Relaxed structures: amorphous La87Si13 oxide

A learned potential made each cell by melting and quenching, and DFT then relaxed it at 0 K.

A cell of the glass, with its volume free (La34O61Si5), relaxed in r2SCAN+rVV10:
100
Lattice="11.7177 0 0 0 11.7177 0 0 0 11.7177" pbc="T T T"
O 1.018 3.198 0.122
O 3.616 1.117 0.249
O 5.994 6.813 0.292
La 10.491 11.481 0.346
O 1.281 7.415 0.564
La 7.657 9.29 0.558
O 3.24 9.604 0.556
O 6.284 11.322 0.713
O 10.923 5.337 0.776
O 10.731 9.265 0.985
O 1.037 11.432 0.965
La 7.967 5.088 1.273
O 8.745 7.232 1.341
O 9.501 2.245 1.411
La 1.55 5.215 1.634
La 7.284 1.475 1.789
O 3.899 6.812 1.941
Si 5.526 6.962 1.868
O 8.651 11.093 1.897
La 1.798 1.687 2.009
La 1.244 9.237 1.978
O 3.379 3.526 2.115
La 4.605 10.654 2.091
O 5.931 8.468 2.409
O 6.238 5.806 2.776
O 3.67 0.718 3.299
O 0.573 3.697 3.335
O 9.105 4.904 3.35
La 9.824 7.188 3.456
O 3.05 9.488 3.518
Si 8.328 10.928 3.475
O 6.669 2.665 3.649
La 10.146 2.771 3.749
O 1.389 6.767 3.732
O 6.737 11.15 3.748
O 0.361 0.826 3.866
O 8.885 9.48 3.964
O 9.105 0.467 4.204
La 4.389 2.897 4.207
La 3.838 7.361 4.381
O 11.634 8.797 4.354
Si 0.759 7.57 5.023
La 7.313 4.904 5.112
O 3.387 5.025 5.066
La 3.323 11.016 5.218
Si 0.914 1.246 5.344
O 2.323 2.073 5.43
O 8.643 6.913 5.386
La 1.262 4.459 5.456
La 7.023 8.729 5.517
O 5.664 6.626 5.649
La 10.531 10.616 5.587
La 7.109 1.14 5.847
O 8.771 3.054 5.8
O 11.5 6.465 5.755
O 11.528 2.311 5.929
O 4.735 9.327 5.953
O 4.832 0.863 6.08
O 1.938 8.029 6.051
O 1.125 11.524 6.106
O 5.641 3.524 6.389
O 8.201 10.797 6.462
O 10.491 8.903 7.242
La 4.518 5.32 7.269
O 2.364 4.183 7.622
La 9.766 6.571 7.561
La 9.927 2.407 7.683
O 10.707 0.113 7.798
La 3.577 1.859 7.787
O 7.191 8.46 7.764
O 7.614 5.417 7.876
La 0.937 8.765 8.2
La 4.9 9.307 8.319
O 7.696 1.524 8.393
La 8.812 10.014 8.62
O 1.464 0.985 8.839
O 10.711 4.225 8.818
O 4.765 6.975 9.037
O 4.426 11.644 9.046
Si 11.699 0.345 9.083
O 4.707 3.311 9.243
La 7.016 3.571 9.165
O 0.37 6.839 9.182
O 2.815 9.131 9.434
La 1.272 4.679 9.512
La 7.039 6.951 9.701
O 9.191 7.874 9.69
O 0.14 10.606 9.831
O 10.841 1.361 10.054
O 6.413 9.45 10.191
La 6.383 0.297 10.283
O 8.254 4.879 10.731
La 2.548 11.22 10.697
O 8.613 10.999 10.777
O 2.848 5.231 11.134
La 3.471 7.489 11.173
La 10.488 3.415 11.334
La 10.773 7.351 11.392
O 6.537 2.536 11.543
La 4.203 3.289 11.654

A cell of the glass, with its volume free (La34O61Si5), relaxed in r2SCAN+rVV10:
100
Lattice="11.6802 0 0 0 11.6802 0 0 0 11.6802" pbc="T T T"
La 6.548 9.056 0.043
O 8.835 8.701 0.274
Si 9.832 2.88 0.376
O 7.586 11.399 0.427
O 10.538 4.352 0.573
O 11.003 1.832 0.873
La 6.499 4.717 0.912
La 10.318 6.782 0.879
O 5.574 2.481 1.058
O 8.505 2.935 1.336
La 9.826 10.584 1.346
La 1.041 3.858 1.481
O 5.853 7.438 1.584
O 0.569 10.758 1.718
O 2.16 1.516 1.84
O 8.339 5.951 1.768
O 2.776 8.496 1.956
La 3.055 10.94 2.028
La 7.246 1.128 2.406
O 10.084 8.775 2.81
O 11.62 6.157 2.858
La 4.024 6.543 2.887
O 2.594 4.639 2.98
O 4.95 0.322 3.084
O 5.505 4.731 3.06
O 9.571 0.38 3.245
La 4.027 2.704 3.246
La 9.409 4.41 3.191
O 7.384 10.074 3.16
La 7.612 7.66 3.264
La 0.669 8.425 3.304
La 0.361 0.901 3.398
O 11.43 3.135 3.388
O 7.779 2.843 4.031
O 2.182 10.95 4.181
O 8.201 5.88 4.647
O 5.481 7.816 4.578
La 5.586 10.374 4.575
O 2.15 2.315 4.741
La 9.435 10.231 4.842
La 0.917 4.41 5.034
O 2.957 7.857 5.051
O 11.335 8.624 5.349
La 6.473 4.453 5.447
La 9.455 2.092 5.527
O 10.294 4.335 5.548
O 4.849 2.551 5.61
O 11.13 0.212 5.706
O 4.271 5.717 5.704
Si 4.376 7.342 5.721
O 8.31 8.47 5.78
O 7.363 11.314 5.881
La 2.555 0.5 6.114
La 9.909 6.684 6.223
O 4.548 10.962 6.636
O 7.688 2.834 6.82
O 0.859 6.041 6.796
La 1.454 8.375 6.873
O 0.967 2.946 7.136
O 4.811 7.984 7.167
La 6.004 1.225 7.277
La 3.449 3.65 7.274
La 7.122 9.425 7.51
O 10.153 1.963 7.826
O 1.707 10.661 7.797
O 5.508 4.5 7.889
O 8.285 6.075 7.964
La 11.2 11.474 7.968
O 11.088 7.971 8.111
Si 11.538 2.77 8.317
O 9.058 10.511 8.292
O 3.9 1.619 8.374
La 8.316 3.708 8.807
O 10.957 4.148 8.908
La 3.852 10.198 8.939
O 2.375 7.887 9.033
La 4.992 6.378 9.067
O 2.91 4.956 9.223
La 0.466 6.085 9.164
O 6.155 10.956 9.189
O 0.509 1.661 9.329
O 6.692 2.074 9.524
Si 8.184 6.58 9.519
O 7.57 8.095 9.516
La 10.115 8.942 9.9
La 8.239 0.387 10.049
O 9.658 6.487 10.177
O 7.127 5.59 10.279
O 4.715 8.491 10.411
O 9.312 2.478 10.589
La 4.682 1.641 10.732
O 10.651 11.125 10.653
Si 2.967 4.691 10.838
O 3.233 11.27 11.12
O 0.201 8.025 11.229
La 0.952 0.63 11.332
O 2.785 3.144 11.254
O 4.33 5.417 11.37
O 1.705 5.565 11.446
La 2.508 7.934 11.367

A cell of the glass, with its volume free (La34O61Si5), relaxed in r2SCAN+rVV10:
100
Lattice="11.8416 0 0 0 11.8416 0 0 0 11.8416" pbc="T T T"
La 8.03 6.615 0.03
O 10.29 5.615 0.095
La 5.374 1.658 0.219
O 10.182 10.636 0.455
La 3.145 9.877 0.57
La 8.763 0.721 0.815
La 0.561 7.201 0.807
O 3.479 7.093 1.092
O 10.182 8.201 1.286
O 6.976 8.328 1.305
O 1.033 9.425 1.28
O 6.65 11.643 1.303
O 10.149 2.656 1.359
O 3.819 3.389 1.36
O 3.835 0.057 1.473
O 0.811 4.984 1.705
La 5.543 4.842 1.843
O 6.893 2.606 2.011
O 0.48 0.412 2.09
O 7.847 5.709 2.119
La 2.46 1.687 2.31
La 9.969 4.781 2.325
Si 3.757 7.533 2.658
O 4.119 9.127 2.738
La 11.22 10.065 2.879
O 9.563 11.824 3.073
La 5.254 11.268 3.289
O 4.956 6.62 3.355
O 2.343 7.25 3.439
La 7.484 7.967 3.463
Si 7.165 2.66 3.611
La 10.877 1.76 3.662
La 1.54 4.977 3.904
O 8.693 3.113 4.006
O 1.219 2.622 4.107
O 6.021 3.746 4.153
O 11.185 5.479 4.247
O 9.425 9.033 4.348
O 3.691 0.93 4.41
O 6.822 1.231 4.388
O 6.737 9.981 4.391
La 8.494 11.153 5.044
O 0.32 8.864 5.097
O 11.756 11.435 5.134
O 8.061 6.238 5.343
La 5.924 5.662 5.697
O 2.748 5.669 5.847
La 10.422 7.191 5.814
La 2.607 7.936 5.798
La 1.771 1.108 5.938
O 10.682 2.093 6.047
La 5.057 2.168 5.975
O 5.099 7.874 6.146
Si 0.301 10.162 6.1
La 9.158 3.819 6.46
O 1.84 10.259 6.708
O 2.983 2.9 6.925
O 6.563 3.776 7.003
O 10.813 5.18 7.258
O 0.932 7.194 7.442
O 11.148 10.116 7.408
O 8.473 11.592 7.357
O 4.762 0.671 7.699
La 1.482 4.863 7.702
Si 5.197 7.945 7.765
O 9.633 7.716 7.932
La 10.65 0.871 8.041
O 1.165 1.07 8.145
O 5.596 6.472 8.341
O 3.621 8.225 8.252
O 6.138 9.158 8.326
O 8.959 2.551 8.463
La 8.569 9.576 8.534
La 4.088 10.583 8.885
La 7.082 1.04 9.018
La 1.012 8.874 8.991
La 3.122 2.053 9.157
La 6.478 4.439 9.321
La 10.603 6.261 9.379
O 2.95 4.504 9.589
O 0.041 4.193 9.753
O 8.557 5.247 9.813
O 5.251 2.597 9.874
O 7.999 11.199 10.192
O 2.101 10.555 10.259
O 10.642 1.092 10.46
La 3.934 6.724 10.494
O 5.137 11.713 10.522
O 1.542 6.949 10.582
La 9.785 3.273 10.704
O 11.228 8.736 10.691
O 4.544 8.913 10.822
O 8.71 8.702 10.905
O 7.667 2.185 11.09
O 5.878 5.551 11.414
La 0.453 0.051 11.54
O 1.967 1.861 11.463
La 1.555 4.109 11.476
La 6.564 9.942 11.555
Si 10.052 9.114 11.765

A cell of the glass, with its volume free (La34O61Si5), relaxed in r2SCAN+rVV10:
100
Lattice="11.7014 0 0 0 11.7014 0 0 0 11.7014" pbc="T T T"
La 6.704 4.29 0.336
O 4.901 2.798 0.468
La 8.288 0.532 0.664
La 3.259 10.573 0.749
La 2.654 3.839 0.828
O 0.618 2.398 0.976
La 8.455 7.657 1.109
O 1.775 8.629 1.067
La 10.32 3.882 1.153
La 11.435 9.971 1.338
O 0.59 5.253 1.415
O 10.743 7.733 1.41
O 8.42 5.369 1.614
O 6.093 11.646 1.571
La 4.08 7.363 1.851
O 1.543 11.272 2.257
O 4.813 5.129 2.486
O 9.758 1.425 2.59
O 6.648 7.902 2.686
O 9.194 10.479 2.693
La 5.313 2.065 2.899
O 2.96 2.684 2.947
O 4.094 9.574 2.859
O 7.263 3.262 3.055
La 0.907 1.536 3.191
La 0.162 6.684 3.275
La 6.243 10.205 3.308
Si 9.412 0.155 3.553
La 7.013 5.697 3.665
O 2.52 6.966 3.718
O 0.084 9.049 3.666
O 11.193 3.741 3.869
O 9.505 6.901 4.141
La 2.213 9.762 4.221
O 7.984 0.41 4.329
La 3.417 4.836 4.39
O 10.594 0.077 4.657
O 5.158 0.21 4.7
La 8.781 2.769 4.78
La 9.851 9.084 4.861
O 4.944 3.13 5.104
O 1.74 0.143 5.235
Si 0.222 3.831 5.343
O 5.238 5.939 5.358
O 1.658 3.087 5.467
O 7.984 4.735 5.577
O 0.544 5.403 5.673
La 3.5 1.51 6.019
O 6.684 9.412 6.162
La 9.874 5.898 6.301
O 11.095 7.918 6.275
O 10.863 3.16 6.388
La 6.743 0.199 6.495
O 2.882 9.067 6.482
La 4.881 7.794 6.645
La 11.66 0.519 6.882
O 7.676 2.239 6.919
O 8.395 7.585 6.938
La 6.008 4.221 7.027
O 8.968 10.304 6.996
Si 7.9 9.087 7.224
La 1.284 7.545 7.383
O 4.827 0.45 7.726
O 4.024 3.224 7.819
O 3.031 6.114 7.88
O 1.735 1.28 8.08
O 5.908 6.356 8.228
La 1.953 3.944 8.281
O 0.446 10.144 8.343
La 3.173 10.688 8.444
O 9.353 4.928 8.54
O 10.428 0.909 8.817
O 4.744 9.026 8.766
O 7.594 9.089 8.823
O 0.185 5.79 8.947
La 8.649 2.487 9.19
La 7.807 6.636 9.337
O 6.574 3.68 9.591
Si 10.596 5.048 9.62
O 1.926 8.409 9.633
La 9.541 10.552 9.608
La 4.717 2.057 9.837
Si 0.822 9.603 9.839
O 7.624 0.408 9.96
La 4.224 7.027 9.95
O 11.001 3.555 10.123
O 2.495 3.011 10.324
La 0.46 1.407 10.525
La 6.123 10.099 10.501
O 4.231 11.537 10.46
O 11.222 9.011 10.592
O 1.486 10.836 10.672
O 10.009 5.913 10.87
O 6.578 6.598 11.199
O 10.433 0.009 11.536
La 0.712 6.945 11.5
O 8.236 9.702 11.554
O 8.554 2.794 11.661
O 3.038 6.044 11.666
O 4.583 8.783 11.687

A cell of the glass, with its volume free (La34O61Si5), relaxed in r2SCAN+rVV10:
100
Lattice="11.8418 0 0 0 11.8418 0 0 0 11.8418" pbc="T T T"
O 4.049 4.414 0.228
O 8.87 10.006 0.235
O 3.061 1.584 0.252
O 2.469 10.343 0.256
O 5.846 0.592 0.381
O 0.385 4.12 0.789
O 11.448 10.34 0.86
O 5.333 6.61 1.137
O 10.214 7.932 1.149
La 0.367 6.501 1.152
Si 10.084 9.526 1.25
La 6.747 10.476 1.3
La 1.581 0.268 1.415
La 9.968 0.715 1.42
La 4.879 2.462 1.445
Si 4.127 5.519 1.419
O 7.203 3.39 1.455
O 2.733 6.313 1.552
La 3.542 8.694 1.803
O 9.734 3.044 2.173
Si 8.265 3.636 2.648
O 1.311 8.224 2.581
O 7.869 0.418 2.674
O 9.738 10.072 2.746
O 4.638 4.716 2.768
O 2.851 2.081 3.01
O 11.649 0.788 3.081
La 0.527 3.337 3.08
O 2.801 10.539 3.121
O 8.401 5.173 3.154
O 11.777 5.615 3.208
O 6.353 9.146 3.183
La 6.417 6.651 3.398
La 0.263 9.866 3.725
O 5.588 1.315 3.803
Si 7.214 1.223 3.925
O 4.086 7.495 3.926
O 7.791 2.787 4.03
La 1.783 6.704 4.524
La 3.206 0.388 4.55
O 2.044 4.343 4.652
La 8.269 9.786 4.671
La 4.2 3.53 4.771
La 10.143 5.939 4.832
O 11.468 7.978 4.937
O 8.251 7.477 4.983
O 11.098 3.2 5.109
O 7.845 0.525 5.266
O 6.065 5.301 5.426
La 10.81 0.798 5.465
O 1.083 11.334 5.48
La 4.463 8.981 5.612
O 10.207 10.393 5.805
O 2.85 2.098 6.331
O 2.325 8.275 6.355
O 4.21 11.184 6.424
O 6.77 9.574 6.59
O 5.747 2.4 6.724
La 1.017 3.559 6.695
O 0.419 5.922 6.703
La 7.829 3.374 6.766
O 3.846 4.978 6.784
Si 5.321 5.663 6.828
O 9.173 5.293 7.021
La 6.366 0.024 7.133
O 5.142 7.257 7.12
La 11.585 8.879 7.117
O 0.02 1.476 7.398
La 7.786 7.321 7.358
La 2.017 11.751 7.673
O 6.262 5.058 8.017
La 2.581 6.69 8.235
O 8.392 1.633 8.254
La 4.148 3.032 8.343
O 9.778 7.787 8.455
La 11.031 5.664 8.685
O 0.044 10.77 8.819
O 2.04 4.399 8.89
O 0.735 7.717 9.109
O 2.806 1.402 9.287
O 2.925 10.09 9.272
La 10.705 1.148 9.409
O 5.954 11.528 9.358
La 5.172 8.937 9.549
O 7.038 7.649 9.636
O 11.127 3.437 9.714
O 4.158 6.944 9.904
O 5.634 3.114 10.146
La 7.142 1.5 10.39
La 0.973 9.569 10.491
La 5.918 5.48 10.623
La 9.034 7.598 10.807
La 3.99 11.718 10.796
La 1.622 3.112 10.896
O 8.211 5.449 10.991
O 10.879 6.156 10.977
O 9.232 1.677 11.29
O 0.17 1.181 11.568
La 9.896 4.025 11.694
O 5.171 9.586 11.79

A cell of the glass, with its volume free (La34O61Si5), relaxed in r2SCAN+rVV10:
100
Lattice="11.8768 0 0 0 11.8768 0 0 0 11.8768" pbc="T T T"
La 7.818 1.655 0.144
La 10.867 4.546 0.077
O 3.103 4.13 0.386
O 4.527 8.838 0.432
O 0.382 0.064 0.482
La 2.376 1.752 0.626
O 8.633 7.875 0.741
O 1.25 9.018 1.113
O 3.955 11.858 1.103
O 5.981 2.92 1.39
O 8.806 5.149 1.558
Si 9.068 6.741 1.823
O 10.772 6.827 1.804
O 7.184 11.41 1.907
Si 11.819 11.708 2.033
La 3.283 9.937 2.236
O 10.684 10.547 2.195
O 0.063 4.424 2.341
O 8.564 2.064 2.387
O 1.438 6.591 2.364
La 7.035 9.188 2.396
O 4.789 5.821 2.501
La 2.854 4.557 2.672
Si 11.866 5.979 2.736
La 5.444 1.209 2.804
O 11.383 1.2 2.784
O 1.244 11.19 2.919
O 2.984 2.246 3.018
La 6.806 4.767 3.238
O 8.326 7.088 3.228
La 0.292 8.81 3.329
La 10.138 3.266 3.513
La 8.899 0.038 3.557
O 5.109 9.409 3.636
O 2.314 8.752 4.06
O 11.433 6.361 4.243
O 5.743 3.037 4.332
La 1.419 1.118 4.516
O 8.109 9.789 4.454
La 4.316 7.287 4.599
O 6.619 0.402 4.708
O 8.494 4.283 4.843
O 2.987 5.173 5.026
O 9.56 1.685 5.084
O 0.452 3.211 5.233
O 6.286 6.192 5.358
O 3.423 0.734 5.717
La 3.99 3.158 5.822
La 8.59 6.337 5.928
La 7.394 2.212 5.984
La 0.861 5.478 6.092
Si 8.4 9.752 6.064
La 5.204 10.988 6.157
O 9.437 8.52 6.357
O 0.402 0.233 6.469
O 9.221 11.097 6.563
O 4.163 7.681 6.842
La 10.908 2.321 6.915
O 7.073 9.748 7.012
O 0.543 8.176 7.115
O 5.951 3.72 7.283
O 10.53 5.01 7.325
O 6.142 0.728 7.518
La 11.192 10.069 7.465
O 3.183 2.727 7.87
La 5.364 5.959 7.916
La 2.147 0.616 8.109
O 8.864 1.947 8.129
O 1.704 5.761 8.19
O 7.611 6.277 8.297
La 2.615 8.514 8.251
O 3.646 10.664 8.408
O 0.492 2.35 8.696
La 7.913 11.596 8.795
La 11.493 6.732 8.999
La 5.252 2.35 9.117
La 8.572 4.137 9.136
O 0.321 11.143 9.36
O 10.157 8.851 9.457
La 2.085 3.982 9.723
O 4.414 4.598 9.686
O 3.971 7.615 10.079
La 8.225 7.723 10.176
O 1.088 8.357 10.187
O 9.68 5.864 10.316
O 6.175 9.243 10.262
O 6.334 0.521 10.415
O 3.271 1.272 10.355
La 11.166 1.289 10.411
O 6.867 3.407 10.518
La 4.54 11.126 10.738
O 9.282 11.789 10.673
O 0.682 5.706 10.887
O 9.585 2.93 10.982
Si 5.228 8.123 10.993
La 11.473 9.833 11.204
O 6.191 6.865 11.324
O 0.598 2.865 11.504
La 5.359 4.682 11.827
La 2.14 7.206 11.83
